Relaxed structures from a DFT study of O at the coincidence interface of Rh(111) with Ti(0001)

They can include metastable forms and reference structures, such as a clean host or a free molecule. Learned potentials proposed many of the starting structures, and made any amorphous part.

A periodic cell (ORh95Ti52), relaxed in r2SCAN with the first 29 atoms held:
148
Lattice="10.749 0 0 -5.3745 9.3089 0 -5.3745 3.103 22.1486" pbc="T T T"
Ti -4.969 7.659 18.939
Ti -3.785 2.795 19.011
Ti -0.864 3.446 18.991
Ti 2.001 4.011 18.991
Ti 4.849 4.749 19.002
Ti -2.893 5.594 19.023
Ti 0.08 6.21 18.991
Ti 2.954 6.893 19.023
Ti -1.983 8.308 19.002
Ti 0.976 9.065 19.011
Ti -7.024 9.92 19.002
Ti -4.219 10.489 19.023
Ti -1.349 11.116 19.011
Rh 0.406 4.556 21.026
Rh -6.277 6.887 21.047
Rh -3.647 6.912 21.047
Rh -4.983 9.177 21.047
Rh -2.258 4.454 21.055
Rh -4.87 4.568 21.092
Rh 3.139 4.638 21.051
Rh -1.033 6.882 21.051
Rh 1.65 6.914 21.055
Rh -7.695 9.118 21.092
Rh -2.342 9.29 21.092
Rh -6.264 11.456 21.051
Rh -3.549 11.609 21.055
Rh 0.303 9.237 21.178
Rh -8.971 11.435 21.178
Rh -0.864 11.614 21.178
Rh 1.807 0.709 1.218
Rh 4.484 0.728 1.193
Rh 7.156 0.764 1.19
Rh 9.847 0.773 1.227
Rh 3.119 3.038 1.193
Rh 0.448 3.059 1.19
Rh 5.786 3.056 1.196
Rh 8.475 3.077 1.188
Rh -0.917 5.38 1.196
Rh 1.767 5.398 1.194
Rh 4.422 5.376 1.229
Rh 7.112 5.381 1.223
Rh -2.223 7.698 1.224
Rh 0.455 7.734 1.192
Rh 3.126 7.753 1.221
Rh 5.806 7.716 1.26
Rh -0.892 2.335 3.385
Rh 1.795 2.316 3.395
Rh 4.479 2.318 3.392
Rh 7.167 2.332 3.384
Rh -2.241 4.649 3.394
Rh 0.45 4.646 3.393
Rh 3.12 4.64 3.404
Rh 5.808 4.644 3.403
Rh -3.579 6.966 3.403
Rh -0.877 6.965 3.391
Rh 1.796 6.976 3.398
Rh 4.47 6.973 3.412
Rh -4.921 9.31 3.4
Rh -2.22 9.293 3.387
Rh 0.464 9.307 3.382
Rh 3.144 9.322 3.391
Rh -3.566 8.566 5.545
Rh 0.469 1.577 5.583
Rh 3.167 1.575 5.571
Rh 5.855 1.582 5.577
Rh 8.53 1.582 5.582
Rh -0.881 3.882 5.576
Rh 1.8 3.896 5.592
Rh 4.494 3.906 5.589
Rh 7.185 3.905 5.588
Rh -2.215 6.22 5.575
Rh 0.455 6.216 5.591
Rh 3.133 6.23 5.59
Rh 5.831 6.237 5.579
Rh -0.86 8.555 5.561
Rh 1.818 8.567 5.558
Rh 4.486 8.569 5.574
Rh -4.902 7.838 7.726
Rh -2.175 7.81 7.73
Rh -3.509 10.152 7.745
Rh -0.834 10.152 7.747
Rh -2.208 3.169 7.802
Rh 0.492 3.152 7.793
Rh 3.175 3.16 7.795
Rh 5.847 3.181 7.795
Rh -3.572 5.5 7.752
Rh -0.878 5.482 7.827
Rh 1.815 5.455 7.782
Rh 4.485 5.498 7.777
Rh 0.479 7.778 7.789
Rh 3.161 7.811 7.765
Rh 1.839 10.148 7.768
Rh -6.218 10.159 7.78
Rh -3.51 7.139 9.869
Ti -0.799 7.068 9.895
Rh 1.817 7.045 10.016
Rh 4.538 7.186 10.048
Rh -2.042 9.349 9.961
Rh -4.793 9.442 10.001
Rh 0.603 9.355 10.003
Rh -0.86 2.41 10.097
Rh 1.921 2.409 10.102
Rh 4.592 2.431 10.088
Rh 7.218 2.416 10.104
Rh 0.431 4.72 10.101
Rh -2.282 4.779 10.06
Rh 3.176 4.773 10.097
Rh 5.84 4.861 10.061
Rh 3.211 9.441 10.076
Ti 0.604 2.679 12.131
Ti 6.431 3.875 12.113
Ti 1.596 5.504 12.087
Ti 4.401 6.112 12.14
Ti -3.493 6.7 12.1
Ti 2.282 8.313 12.08
Ti -5.613 8.992 12.122
Ti -2.843 9.883 12.06
Ti 0.043 10.359 12.059
Ti -2.253 1.859 12.17
Ti 3.518 3.326 12.155
Ti -1.338 4.743 12.166
O -1.774 6.468 13.216
Ti -2.135 8.162 14.315
Ti 6.844 2.409 14.412
Ti 1.915 3.908 14.385
Ti 4.858 4.597 14.402
Ti -3.013 5.29 14.435
Ti -0.113 6.094 14.361
Ti 2.782 6.768 14.385
Ti -5.053 7.485 14.401
Ti -7.139 9.578 14.403
Ti -4.269 10.345 14.396
Ti -1.362 11.002 14.387
Ti -0.961 3.142 14.457
Ti 0.772 8.946 14.525
Ti 0.762 2.772 16.745
Ti 3.658 3.481 16.731
Ti -4.184 4.262 16.726
Ti -1.279 4.983 16.734
Ti 1.598 5.67 16.731
Ti -6.263 6.34 16.697
Ti -3.337 7.12 16.677
Ti -0.498 7.801 16.665
Ti 2.487 8.483 16.73
Ti -5.471 9.269 16.706
Ti -2.584 9.9 16.68
Ti -7.568 11.379 16.739
Ti 0.34 10.701 16.766

A periodic cell (Rh96Ti52), relaxed in r2SCAN with the first 29 atoms held:
148
Lattice="10.749 0 0 -5.3745 9.3089 0 -5.3745 3.103 22.1486" pbc="T T T"
Ti -4.969 7.659 18.939
Ti -3.785 2.795 19.011
Ti -0.864 3.446 18.991
Ti 2.001 4.011 18.991
Ti 4.849 4.749 19.002
Ti -2.893 5.594 19.023
Ti 0.08 6.21 18.991
Ti 2.954 6.893 19.023
Ti -1.983 8.308 19.002
Ti 0.976 9.065 19.011
Ti -7.024 9.92 19.002
Ti -4.219 10.489 19.023
Ti -1.349 11.116 19.011
Rh 0.406 4.556 21.026
Rh -6.277 6.887 21.047
Rh -3.647 6.912 21.047
Rh -4.983 9.177 21.047
Rh -2.258 4.454 21.055
Rh -4.87 4.568 21.092
Rh 3.139 4.638 21.051
Rh -1.033 6.882 21.051
Rh 1.65 6.914 21.055
Rh -7.695 9.118 21.092
Rh -2.342 9.29 21.092
Rh -6.264 11.456 21.051
Rh -3.549 11.609 21.055
Rh 0.303 9.237 21.178
Rh -8.971 11.435 21.178
Rh -0.864 11.614 21.178
Rh 1.798 0.657 1.217
Rh 4.476 0.671 1.189
Rh 7.146 0.708 1.192
Rh 9.837 0.722 1.231
Rh 0.438 3.009 1.19
Rh 3.113 2.984 1.191
Rh 5.779 2.999 1.195
Rh 8.465 3.022 1.191
Rh -0.927 5.326 1.195
Rh 1.762 5.349 1.192
Rh 4.418 5.322 1.225
Rh 7.104 5.327 1.22
Rh -2.232 7.641 1.22
Rh 0.445 7.678 1.189
Rh 3.12 7.702 1.22
Rh 5.799 7.665 1.257
Rh 1.785 2.234 3.398
Rh 4.464 2.229 3.389
Rh 7.15 2.244 3.389
Rh -0.905 2.253 3.386
Rh -2.256 4.565 3.391
Rh 0.436 4.565 3.394
Rh 3.108 4.557 3.394
Rh 5.794 4.557 3.396
Rh -3.59 6.884 3.398
Rh -0.894 6.884 3.392
Rh 1.78 6.894 3.393
Rh 4.457 6.892 3.404
Rh -4.933 9.23 3.4
Rh -2.234 9.21 3.389
Rh 0.445 9.219 3.382
Rh 3.127 9.239 3.392
Rh -3.582 8.457 5.545
Rh 0.455 1.469 5.584
Rh 3.147 1.467 5.584
Rh 5.824 1.461 5.582
Rh 8.509 1.461 5.59
Rh -0.902 3.771 5.569
Rh 1.782 3.798 5.585
Rh 4.472 3.795 5.577
Rh 7.164 3.776 5.579
Rh -2.238 6.106 5.575
Rh 0.431 6.117 5.586
Rh 3.115 6.129 5.578
Rh 5.817 6.117 5.565
Rh -0.89 8.443 5.575
Rh 1.795 8.463 5.559
Rh 4.477 8.458 5.567
Rh -3.586 5.311 7.734
Rh 4.458 5.375 7.747
Rh -4.9 7.687 7.71
Rh 3.134 7.698 7.741
Rh -2.216 3.003 7.788
Rh 0.463 3.024 7.782
Rh 3.134 3.042 7.787
Rh 5.811 3.023 7.786
Rh -0.905 5.334 7.815
Rh 1.778 5.347 7.769
Rh -2.23 7.649 7.755
Rh 0.442 7.661 7.798
Rh -6.226 10.008 7.774
Rh -3.533 10.017 7.764
Rh -0.887 10.001 7.773
Rh 1.793 10.008 7.798
Rh -3.574 6.827 9.901
Ti -0.829 6.885 9.898
Rh 4.519 7.006 9.948
Rh 5.767 4.591 10.007
Rh 1.818 6.957 10.012
Rh -2.089 9.113 10.038
Rh -4.754 9.201 9.99
Rh -0.8 2.207 10.077
Rh 4.522 2.227 10.081
Rh 7.147 2.241 10.084
Rh 1.893 2.268 10.09
Rh -2.276 4.516 10.071
Rh 0.436 4.598 10.089
Rh 3.134 4.668 10.057
Rh 0.549 9.21 10.1
Rh 3.193 9.285 10.072
Ti -2.23 2.148 12.096
Ti 0.647 2.874 12.13
Ti 3.618 3.494 12.109
Ti -4.162 4.268 12.135
Ti 1.577 5.664 12.087
Ti 4.47 6.285 12.111
Ti -3.296 7.259 12.089
Ti 2.255 8.469 12.118
Ti -5.657 9.288 12.086
Ti -2.739 10.111 12.082
Ti 0.19 10.593 12.129
Ti -1.308 5.008 12.153
Rh -0.656 7.895 12.431
Ti -5.009 7.649 14.342
Ti 6.902 2.6 14.407
Ti -0.946 3.338 14.39
Ti 1.976 4.046 14.367
Ti 4.873 4.735 14.417
Ti -3.009 5.489 14.394
Ti -0.038 6.279 14.405
Ti 2.884 6.914 14.39
Ti -2.077 8.38 14.442
Ti -7.144 9.783 14.395
Ti -4.254 10.48 14.364
Ti -1.347 11.219 14.433
Ti 0.794 9.05 14.528
Ti 0.766 2.853 16.73
Ti 3.682 3.571 16.738
Ti -4.154 4.339 16.706
Ti -1.273 5.056 16.729
Ti 1.648 5.735 16.731
Ti -6.214 6.434 16.691
Ti -3.335 7.186 16.69
Ti -0.438 7.895 16.727
Ti 2.499 8.558 16.728
Ti -5.441 9.322 16.688
Ti -2.583 10.026 16.707
Ti -7.526 11.457 16.726
Ti 0.365 10.767 16.764

A slab (ORh96Ti52, net moment 15 μB), relaxed in r2SCAN with the first 29 atoms held:
149
Lattice="10.749 0 0 -5.3745 9.3089 0 0 0 32.92" pbc="T T F"
Ti 9.1 0.612 13.345
Ti -0.865 3.447 13.334
Ti 2.001 4.011 13.334
Ti 4.849 4.749 13.345
Ti 0.08 6.211 13.334
Ti 5.78 7.66 13.281
Ti -1.983 8.309 13.345
Ti 1.156 1.181 13.366
Ti 4.026 1.808 13.354
Ti 6.964 2.796 13.354
Ti -2.893 5.595 13.366
Ti 2.954 6.894 13.366
Ti 0.976 9.066 13.354
Rh -0.889 2.148 15.394
Rh 1.826 2.3 15.398
Rh -2.259 4.455 15.398
Rh 0.405 4.557 15.369
Rh 3.139 4.639 15.394
Rh 5.879 4.569 15.435
Rh -3.647 6.913 15.39
Rh -1.033 6.882 15.394
Rh 1.649 6.914 15.398
Rh 4.472 6.888 15.39
Rh 3.054 9.119 15.435
Rh -4.983 9.178 15.39
Rh -2.342 9.291 15.435
Rh 7.153 2.127 15.521
Rh 4.511 2.305 15.521
Rh 0.302 9.237 15.521
O 4.126 8.139 5.431
Ti 4.524 6.515 6.393
Ti 2.522 8.608 6.394
Ti 5.331 9.295 6.395
Ti 2.889 0.723 6.512
Ti 5.793 1.459 6.534
Ti 0.803 2.864 6.529
Ti 3.7 3.597 6.535
Ti 6.586 4.335 6.504
Ti -1.241 5.04 6.53
Ti -0.382 7.908 6.529
Ti 8.644 2.247 6.63
Ti 1.601 5.698 6.63
Ti -3.245 7.168 6.61
Ti 9.099 0.478 8.662
Ti 1.218 1.174 8.656
Ti 4.122 1.91 8.695
Ti 6.946 2.682 8.733
Ti -0.787 3.401 8.73
Ti 2.07 4.02 8.73
Ti 4.931 4.834 8.658
Ti -2.91 5.439 8.706
Ti -0.067 6.259 8.73
Ti 2.905 6.979 8.661
Ti 5.747 7.665 8.655
Ti -2.029 8.409 8.713
Ti 0.875 9.097 8.679
Ti 10.717 0.034 11.033
Ti 4.539 6.439 11.033
Ti -3.287 7.197 11.044
Ti 2.515 8.582 11.045
Ti 2.823 0.734 11.066
Ti 5.772 1.436 11.118
Ti 8.638 2.181 11.081
Ti 0.801 2.851 11.099
Ti 3.746 3.571 11.09
Ti 6.602 4.378 11.073
Ti -1.258 5.064 11.102
Ti 1.674 5.741 11.085
Ti -0.386 7.935 11.097
Rh 8.499 1.429 17.714
Rh 0.43 1.467 17.683
Rh 3.104 1.491 17.711
Rh 5.782 1.454 17.75
Rh -0.917 3.766 17.689
Rh 1.753 3.805 17.689
Rh 4.444 3.82 17.715
Rh 7.153 3.753 17.712
Rh -2.28 6.082 17.683
Rh 0.385 6.098 17.689
Rh 3.072 6.122 17.682
Rh 5.794 6.108 17.684
Rh -3.629 8.447 17.683
Rh -0.973 8.421 17.715
Rh 1.713 8.425 17.712
Rh 4.431 8.426 17.683
Rh 1.757 0.681 19.882
Rh 4.431 0.679 19.898
Rh 7.127 0.671 19.898
Rh 9.826 0.669 19.881
Rh 0.417 3.004 19.879
Rh 3.101 3.022 19.887
Rh 5.787 3.009 19.898
Rh 8.48 2.991 19.888
Rh -0.943 5.325 19.879
Rh 1.748 5.341 19.879
Rh 4.439 5.349 19.88
Rh 7.125 5.326 19.882
Rh -2.295 7.653 19.881
Rh 0.39 7.657 19.888
Rh 3.089 7.663 19.881
Rh 5.782 7.66 19.878
Rh -0.931 2.23 22.083
Rh 1.752 2.23 22.083
Rh 4.438 2.232 22.089
Rh 7.129 2.229 22.089
Rh -2.279 4.556 22.083
Rh 0.408 4.557 22.078
Rh 3.093 4.56 22.083
Rh 5.782 4.562 22.087
Rh -3.624 6.884 22.085
Rh -0.937 6.88 22.083
Rh 1.751 6.883 22.083
Rh 4.44 6.885 22.085
Rh -4.966 9.21 22.085
Rh -2.283 9.208 22.087
Rh 0.407 9.208 22.088
Rh 3.1 9.209 22.086
Rh 0.408 1.453 24.266
Rh 3.093 1.454 24.265
Rh 5.781 1.454 24.264
Rh 8.47 1.453 24.264
Rh -0.937 3.78 24.264
Rh 1.75 3.782 24.264
Rh 4.437 3.783 24.264
Rh 7.124 3.782 24.265
Rh -2.283 6.108 24.266
Rh 0.405 6.109 24.264
Rh 3.094 6.11 24.266
Rh 5.78 6.11 24.269
Rh -3.625 8.435 24.269
Rh -0.939 8.435 24.265
Rh 1.751 8.435 24.265
Rh 4.438 8.435 24.269
Rh 1.756 0.677 26.422
Rh 4.442 0.677 26.419
Rh 7.129 0.679 26.419
Rh 9.817 0.68 26.421
Rh 0.412 3.006 26.419
Rh 3.098 3.005 26.419
Rh 5.784 3.005 26.419
Rh 8.472 3.005 26.419
Rh -0.933 5.331 26.418
Rh 1.753 5.333 26.419
Rh 4.439 5.333 26.421
Rh 7.127 5.331 26.422
Rh -2.276 7.657 26.421
Rh 0.41 7.659 26.419
Rh 3.097 7.662 26.422
Rh 5.785 7.66 26.424

A slab (ORh96Ti52, net moment 15.7 μB), relaxed in r2SCAN with the first 29 atoms held:
149
Lattice="10.749 0 0 -5.3745 9.3089 0 0 0 32.92" pbc="T T F"
Ti 9.1 0.612 13.345
Ti -0.865 3.447 13.334
Ti 2.001 4.011 13.334
Ti 4.849 4.749 13.345
Ti 0.08 6.211 13.334
Ti 5.78 7.66 13.281
Ti -1.983 8.309 13.345
Ti 1.156 1.181 13.366
Ti 4.026 1.808 13.354
Ti 6.964 2.796 13.354
Ti -2.893 5.595 13.366
Ti 2.954 6.894 13.366
Ti 0.976 9.066 13.354
Rh -0.889 2.148 15.394
Rh 1.826 2.3 15.398
Rh -2.259 4.455 15.398
Rh 0.405 4.557 15.369
Rh 3.139 4.639 15.394
Rh 5.879 4.569 15.435
Rh -3.647 6.913 15.39
Rh -1.033 6.882 15.394
Rh 1.649 6.914 15.398
Rh 4.472 6.888 15.39
Rh 3.054 9.119 15.435
Rh -4.983 9.178 15.39
Rh -2.342 9.291 15.435
Rh 7.153 2.127 15.521
Rh 4.511 2.305 15.521
Rh 0.302 9.237 15.521
O 4.953 4.787 5.612
Ti 3.684 3.573 6.409
Ti 6.644 4.296 6.385
Ti 4.55 6.504 6.385
Ti 10.711 0.022 6.509
Ti 2.879 0.754 6.488
Ti 8.675 2.201 6.525
Ti 0.827 2.863 6.532
Ti -1.243 5.023 6.509
Ti -0.405 7.9 6.494
Ti 2.49 8.626 6.488
Ti 5.778 1.38 6.643
Ti 1.588 5.778 6.641
Ti -3.251 7.227 6.623
Ti 9.057 0.53 8.675
Ti 1.235 1.161 8.674
Ti 4.074 1.966 8.707
Ti 7.011 2.7 8.703
Ti -0.806 3.374 8.693
Ti 2.099 4.044 8.703
Ti -2.938 5.441 8.677
Ti -0.104 6.249 8.716
Ti 2.961 6.97 8.678
Ti 5.736 7.644 8.68
Ti -1.999 8.453 8.698
Ti 0.87 8.999 8.718
Ti 4.942 4.791 8.797
Ti 4.549 6.426 11.044
Ti -3.281 7.2 11.028
Ti 10.707 0.036 11.05
Ti 2.828 0.728 11.069
Ti 5.777 1.448 11.097
Ti 8.644 2.181 11.087
Ti 0.8 2.86 11.091
Ti 3.735 3.584 11.082
Ti 6.606 4.373 11.051
Ti -1.261 5.055 11.095
Ti 1.672 5.749 11.072
Ti -0.4 7.924 11.101
Ti 2.524 8.583 11.069
Rh 8.5 1.429 17.714
Rh 0.43 1.467 17.683
Rh 3.104 1.491 17.711
Rh 5.782 1.453 17.749
Rh -0.917 3.767 17.689
Rh 1.753 3.805 17.689
Rh 4.445 3.82 17.714
Rh 7.153 3.754 17.711
Rh -2.28 6.082 17.683
Rh 0.385 6.098 17.689
Rh 3.072 6.122 17.682
Rh 5.794 6.108 17.684
Rh -3.629 8.447 17.683
Rh -0.973 8.421 17.715
Rh 1.714 8.425 17.712
Rh 4.431 8.425 17.683
Rh 1.757 0.681 19.881
Rh 4.431 0.68 19.898
Rh 7.127 0.671 19.898
Rh 9.826 0.669 19.88
Rh 0.417 3.003 19.879
Rh 3.101 3.022 19.887
Rh 5.787 3.009 19.898
Rh 8.481 2.991 19.888
Rh -0.942 5.325 19.879
Rh 1.748 5.341 19.879
Rh 4.439 5.349 19.88
Rh 7.125 5.326 19.881
Rh -2.295 7.653 19.881
Rh 0.39 7.657 19.887
Rh 3.089 7.663 19.881
Rh 5.782 7.66 19.877
Rh -0.931 2.23 22.083
Rh 1.752 2.23 22.083
Rh 4.438 2.232 22.088
Rh 7.129 2.229 22.088
Rh -2.279 4.556 22.083
Rh 0.408 4.557 22.078
Rh 3.093 4.56 22.082
Rh 5.782 4.562 22.086
Rh -3.624 6.884 22.085
Rh -0.937 6.88 22.082
Rh 1.751 6.884 22.082
Rh 4.44 6.885 22.085
Rh -4.966 9.21 22.085
Rh -2.283 9.208 22.086
Rh 0.407 9.209 22.088
Rh 3.1 9.209 22.086
Rh 0.408 1.453 24.266
Rh 3.093 1.454 24.265
Rh 5.781 1.454 24.264
Rh 8.47 1.453 24.264
Rh -0.937 3.78 24.264
Rh 1.75 3.782 24.264
Rh 4.437 3.783 24.264
Rh 7.124 3.782 24.265
Rh -2.283 6.108 24.265
Rh 0.405 6.109 24.264
Rh 3.094 6.11 24.266
Rh 5.78 6.11 24.268
Rh -3.625 8.435 24.269
Rh -0.939 8.435 24.264
Rh 1.751 8.435 24.265
Rh 4.438 8.435 24.268
Rh 1.756 0.677 26.421
Rh 4.442 0.677 26.418
Rh 7.129 0.679 26.418
Rh 9.818 0.68 26.42
Rh 0.412 3.006 26.418
Rh 3.098 3.006 26.418
Rh 5.784 3.005 26.418
Rh 8.473 3.005 26.418
Rh -0.933 5.331 26.418
Rh 1.753 5.333 26.418
Rh 4.439 5.333 26.42
Rh 7.128 5.331 26.421
Rh -2.276 7.657 26.42
Rh 0.41 7.659 26.418
Rh 3.097 7.662 26.421
Rh 5.785 7.66 26.423

A slab (ORh96Ti52, net moment 15.5 μB), relaxed in r2SCAN with the first 29 atoms held:
149
Lattice="10.749 0 0 -5.3745 9.3089 0 0 0 32.92" pbc="T T F"
Ti 9.1 0.612 13.345
Ti -0.865 3.447 13.334
Ti 2.001 4.011 13.334
Ti 4.849 4.749 13.345
Ti 0.08 6.211 13.334
Ti 5.78 7.66 13.281
Ti -1.983 8.309 13.345
Ti 1.156 1.181 13.366
Ti 4.026 1.808 13.354
Ti 6.964 2.796 13.354
Ti -2.893 5.595 13.366
Ti 2.954 6.894 13.366
Ti 0.976 9.066 13.354
Rh -0.889 2.148 15.394
Rh 1.826 2.3 15.398
Rh -2.259 4.455 15.398
Rh 0.405 4.557 15.369
Rh 3.139 4.639 15.394
Rh 5.879 4.569 15.435
Rh -3.647 6.913 15.39
Rh -1.033 6.882 15.394
Rh 1.649 6.914 15.398
Rh 4.472 6.888 15.39
Rh 3.054 9.119 15.435
Rh -4.983 9.178 15.39
Rh -2.342 9.291 15.435
Rh 7.153 2.127 15.521
Rh 4.511 2.305 15.521
Rh 0.302 9.237 15.521
O 5.779 7.659 5.572
Ti -0.022 0.049 6.377
Ti 4.52 6.441 6.377
Ti -3.287 7.178 6.377
Ti 5.779 1.453 6.501
Ti 8.684 2.184 6.506
Ti 0.781 2.884 6.526
Ti 3.692 3.604 6.507
Ti -1.233 5.066 6.527
Ti 1.663 5.719 6.527
Ti -0.416 7.881 6.506
Ti 2.949 0.771 6.625
Ti 6.603 4.245 6.625
Ti 2.41 8.652 6.625
Ti 9.159 0.522 8.681
Ti 1.187 1.185 8.674
Ti 4.188 1.995 8.719
Ti 7.044 2.559 8.719
Ti -0.877 3.392 8.692
Ti 2.052 4.028 8.693
Ti 4.895 4.846 8.681
Ti -2.907 5.563 8.674
Ti 0.036 6.248 8.692
Ti 2.932 6.919 8.675
Ti -2.092 8.3 8.681
Ti 0.73 9.113 8.719
Ti 5.778 7.659 8.772
Ti 10.723 0.015 11.04
Ti 2.841 0.721 11.042
Ti 6.614 4.364 11.042
Ti 4.553 6.454 11.04
Ti -3.313 7.2 11.04
Ti 2.508 8.584 11.042
Ti 5.779 1.453 11.127
Ti 8.649 2.176 11.092
Ti 0.79 2.864 11.088
Ti 3.719 3.578 11.092
Ti -1.253 5.069 11.088
Ti 1.677 5.736 11.088
Ti -0.404 7.916 11.092
Rh 8.499 1.429 17.714
Rh 0.43 1.467 17.683
Rh 3.104 1.491 17.711
Rh 5.782 1.454 17.749
Rh -0.917 3.767 17.689
Rh 1.753 3.805 17.689
Rh 4.444 3.82 17.715
Rh 7.153 3.754 17.712
Rh -2.28 6.082 17.683
Rh 0.385 6.098 17.689
Rh 3.072 6.122 17.683
Rh 5.795 6.108 17.683
Rh -3.63 8.447 17.683
Rh -0.973 8.421 17.715
Rh 1.714 8.425 17.711
Rh 4.431 8.425 17.683
Rh 1.757 0.681 19.881
Rh 4.431 0.68 19.898
Rh 7.127 0.671 19.898
Rh 9.826 0.669 19.881
Rh 0.417 3.004 19.879
Rh 3.101 3.022 19.887
Rh 5.787 3.01 19.898
Rh 8.481 2.991 19.888
Rh -0.942 5.325 19.879
Rh 1.747 5.341 19.879
Rh 4.439 5.349 19.88
Rh 7.125 5.326 19.881
Rh -2.295 7.653 19.881
Rh 0.39 7.657 19.887
Rh 3.089 7.663 19.881
Rh 5.782 7.66 19.878
Rh -0.931 2.23 22.083
Rh 1.752 2.23 22.083
Rh 4.438 2.232 22.088
Rh 7.129 2.229 22.088
Rh -2.279 4.556 22.083
Rh 0.408 4.557 22.078
Rh 3.093 4.56 22.083
Rh 5.782 4.562 22.086
Rh -3.624 6.884 22.085
Rh -0.937 6.88 22.082
Rh 1.751 6.884 22.083
Rh 4.44 6.885 22.084
Rh -4.966 9.21 22.085
Rh -2.283 9.208 22.086
Rh 0.406 9.209 22.088
Rh 3.1 9.209 22.086
Rh 0.408 1.453 24.266
Rh 3.093 1.454 24.265
Rh 5.781 1.454 24.264
Rh 8.47 1.453 24.264
Rh -0.937 3.78 24.264
Rh 1.75 3.782 24.264
Rh 4.437 3.783 24.264
Rh 7.124 3.782 24.265
Rh -2.283 6.108 24.266
Rh 0.405 6.109 24.264
Rh 3.094 6.11 24.266
Rh 5.78 6.11 24.269
Rh -3.625 8.435 24.269
Rh -0.939 8.435 24.264
Rh 1.751 8.435 24.265
Rh 4.438 8.435 24.269
Rh 1.756 0.678 26.422
Rh 4.442 0.677 26.419
Rh 7.128 0.679 26.419
Rh 9.817 0.68 26.421
Rh 0.412 3.006 26.418
Rh 3.098 3.005 26.419
Rh 5.784 3.005 26.419
Rh 8.472 3.005 26.419
Rh -0.933 5.331 26.418
Rh 1.753 5.333 26.418
Rh 4.439 5.333 26.421
Rh 7.127 5.331 26.421
Rh -2.276 7.657 26.421
Rh 0.41 7.659 26.419
Rh 3.097 7.662 26.422
Rh 5.785 7.66 26.423
